Relaxed surfaces of Al2O3 (R-3c)

Miller indices refer to the conventional cell with roughly a = 4.8 Å, c = 13.0 Å. A slab's termination, or an adsorbate's site, needn't be the most stable one. Unless it was free, the lattice is the bulk crystal's, which may come from another functional.

A (21-34) slab (32 Al and 48 O atoms), relaxed in r2SCAN:
80
Lattice="5.1297 0 0 -0.7143 11.792 0 0 0 26.0179" pbc="T T F"
O 3.372 11.443 7.079
O 3.862 8.435 7.156
O 2.382 5.917 7.883
Al 3.514 9.937 7.875
Al 3.74 6.963 7.985
O -0.326 5.525 8.095
Al 4.336 0.95 8.2
Al 3.399 4.359 8.327
O 1.77 3.603 8.365
O 0.901 0.864 8.738
O 4.292 2.753 8.677
Al 1.158 5.248 9.045
O -0.372 9.976 9.259
O 3.36 0.201 9.442
O 2.092 9.523 9.374
Al 1.008 2.52 9.524
Al 1.006 11.256 9.461
O 3.995 7.607 9.743
Al 0.618 8.447 9.762
O 3.124 4.839 10.125
O 1.374 6.863 10.19
O 0.471 4.145 10.528
Al 3.464 9.276 10.7
O 2.377 2.2 10.794
Al 3.85 3.319 10.795
Al 3.135 6.446 10.954
Al 3.513 0.607 11.149
O 4.935 1.774 11.074
O 0.978 11.551 11.253
O 0.173 8.877 11.507
O 3.553 10.8 11.718
O 2.686 8.153 11.98
O 4.601 6.189 12.116
Al 1.25 1.452 12.161
Al 0.925 7.314 12.212
Al 0.605 4.578 12.313
O 2.033 5.76 12.416
Al 0.182 10.477 12.491
O 3.955 3.783 12.584
O 3.059 1.045 12.937
O 1.357 3.064 13.081
O 0.46 0.326 13.434
Al 3.519 5.424 13.527
O 1.668 10.141 13.602
Al 3.096 11.323 13.705
Al 2.776 8.587 13.806
Al 3.165 2.657 13.857
O 4.23 9.712 13.901
O 1.015 7.748 14.038
O 0.148 5.101 14.3
O 3.528 7.024 14.511
O 2.723 4.35 14.765
O 4.61 2.335 14.944
Al 0.903 3.502 14.869
Al 0.566 9.455 15.064
Al 0.565 0.79 15.223
O 2.038 1.909 15.223
Al 0.237 6.625 15.318
O 3.23 11.756 15.49
O 2.327 9.037 15.828
O 0.577 11.062 15.893
Al 3.083 7.454 16.256
O -0.294 8.294 16.275
Al 3.408 1.589 16.494
O 1.056 3.908 16.576
Al 2.695 4.645 16.557
O 1.609 6.378 16.644
O 4.073 5.925 16.759
Al 2.543 10.653 16.973
O 0.124 1.356 17.341
O 3.514 3.245 17.28
O 2.646 0.506 17.653
Al 0.302 11.542 17.691
Al 0.08 3.159 17.818
O 4.027 10.376 17.923
Al -0.039 8.938 18.033
Al 0.187 5.964 18.143
O 1.319 9.984 18.135
O 0.329 4.458 18.939
O -0.161 7.466 18.862

A (22-43) slab (36 Al and 54 O atoms), relaxed in r2SCAN:
90
Lattice="8.2431 0 0 1.3738 8.9842 0 0 0 24.3021" pbc="T T F"
O 6.76 1.073 6.872
O 1.415 1.393 7.238
O 3.859 1.386 7.167
O 5.525 7.975 7.49
Al 4.031 8.98 7.51
Al 5.333 0.417 7.557
Al 8.028 1.523 7.912
O 2.772 7.777 7.976
O 7.081 5.094 8.093
Al 1.232 7.027 8.068
O 7.892 7.653 8.084
O 1.67 5.37 8.158
O 4.69 5.472 8.244
Al 2.726 2.265 8.28
Al 6.205 6.625 8.429
Al 5.664 4.039 8.798
Al 8.498 4.379 8.848
O 7.077 2.832 8.977
O 1.364 3.02 9.169
O 4.144 2.971 9.244
Al 3.253 5.837 9.168
O 2.711 0.659 9.332
O 5.532 0.628 9.447
O 8.083 0.551 9.458
Al 8.061 8.198 9.889
Al 2.715 8.564 9.973
O 1.348 7.155 10.096
O 3.863 7.155 10.233
O 6.784 6.978 10.254
Al 4.095 1.205 10.42
Al 6.881 1.722 10.475
O 5.598 4.629 10.494
O 2.727 4.805 10.61
O 8.413 4.782 10.605
Al 1.418 3.293 10.99
Al 4.159 3.742 11.087
O 2.871 2.286 11.423
O 5.374 2.258 11.415
Al 6.853 5.466 11.413
Al 1.415 5.895 11.544
O 6.824 0.016 11.585
O 8.226 2.265 11.598
O 2.823 8.927 11.813
O 5.36 8.928 11.769
Al 4.159 7.448 11.945
Al 6.832 8 12.357
O 5.631 6.52 12.533
O 8.168 6.52 12.489
O 1.391 4.198 12.704
O 2.793 6.447 12.717
Al 8.202 0.568 12.758
Al 2.764 0.997 12.889
O 4.243 4.205 12.887
O 6.746 4.178 12.879
Al 5.458 2.721 13.216
Al 8.199 3.171 13.312
O 1.204 1.681 13.697
O 6.89 1.658 13.692
O 4.019 1.834 13.808
Al 2.736 4.742 13.828
Al 5.522 5.258 13.882
O 4.207 8.469 14.048
O 7.127 8.292 14.069
O 1.399 8.292 14.206
Al 8.275 6.884 14.329
Al 2.93 7.249 14.413
O 1.534 5.912 14.844
O 4.085 5.836 14.855
O 6.906 5.805 14.97
Al 6.364 0.626 15.134
O 8.253 3.443 15.133
O 5.473 3.492 15.058
O 2.54 3.631 15.325
Al 1.119 2.084 15.454
Al 3.953 2.424 15.504
Al 4.786 8.822 15.873
Al 6.891 4.198 16.022
O 4.927 0.991 16.058
O 7.946 1.093 16.144
O 2.535 1.37 16.209
O 3.098 7.795 16.218
Al 1.516 8.421 16.235
O 8.219 7.671 16.326
Al 1.589 4.941 16.39
Al 4.284 6.046 16.745
Al 6.96 6.468 16.792
O 5.465 7.473 16.812
O 5.757 5.077 17.135
O 8.201 5.07 17.064
O 2.857 5.391 17.431

A (21-37) slab (36 Al and 54 O atoms), relaxed in r2SCAN:
90
Lattice="8.4624 0 0 0.9053 8.4138 0 0 0 24.5725" pbc="T T F"
O 8.374 4.849 6.921
O 6.222 6.591 7.035
O 4.833 4.497 7.206
O 6.66 2.824 7.316
Al 6.732 4.687 7.326
Al 4.572 6.198 7.31
Al 4.852 2.639 7.716
O 5.029 0.863 7.888
O 3.052 2.814 8.086
Al 6.934 7.812 8.135
O 0.815 0.765 8.224
O 3.701 7.348 8.187
Al 7.886 1.975 8.292
O 2.175 5.449 8.533
Al 8.923 4.98 8.553
O 8.518 7 8.693
Al 1.886 7.366 8.691
O 0.493 3.17 9.08
Al 1.97 1.881 9.191
O 6.949 4.989 9.192
Al 3.305 4.227 9.269
O 6.919 1.07 9.461
O 5.001 2.989 9.535
O 6.137 7.542 9.745
Al 5.053 1.145 9.857
Al 4.312 7.286 9.98
O 3.215 0.786 10.054
O 4.414 5.424 10.167
Al 7.501 6.431 10.427
O 2.441 7.351 10.443
Al 5.946 4.18 10.513
O 2.451 3.365 10.597
O 8.976 5.271 10.675
O 0.824 1.49 10.931
Al 0.58 3.432 11.025
Al 7.503 1.096 11.174
O 7.229 3.056 11.263
O 8.435 7.675 11.472
Al 2.09 0.391 11.648
O 5.57 1.143 11.634
O 6.461 5.605 11.731
Al 1.475 6.432 11.747
O 4.497 7.492 11.883
O 4.822 3.741 12.122
Al 4.574 5.672 12.24
Al 3.022 3.368 12.333
O 2.775 5.299 12.45
O 3.099 1.548 12.689
Al 6.122 2.608 12.826
O 1.135 3.435 12.841
Al 4.601 0.235 12.925
O 2.027 7.897 12.938
O 7.624 1.364 13.1
O 8.83 5.984 13.31
Al 8.556 7.944 13.398
Al 7.016 5.608 13.548
O 6.772 7.55 13.642
O 7.083 3.768 13.897
O 5.146 5.674 13.975
O 5.156 1.689 14.129
Al 8.558 2.609 14.146
Al 1.651 4.86 14.059
O 3.183 3.616 14.406
O 4.382 8.254 14.519
Al 3.284 1.754 14.592
Al 2.544 7.895 14.715
O 1.459 1.498 14.828
O 2.595 6.051 15.038
O 9.14 7.97 15.111
Al 4.291 4.813 15.303
O 0.648 4.051 15.38
Al 5.627 7.158 15.382
O 7.103 5.87 15.492
Al 5.71 1.673 15.881
O 7.541 2.04 15.879
O 5.421 3.591 16.039
Al 7.136 4.06 16.019
Al 8.173 7.065 16.28
O 6.781 8.274 16.348
Al 0.663 1.228 16.438
O 3.896 1.692 16.386
O 4.545 6.226 16.487
O 2.567 8.177 16.684
Al 2.745 6.4 16.857
Al 0.865 4.352 17.246
Al 3.024 2.842 17.263
O 0.937 6.216 17.256
O 2.763 4.543 17.367
O 1.374 2.448 17.538
O 7.684 4.191 17.652
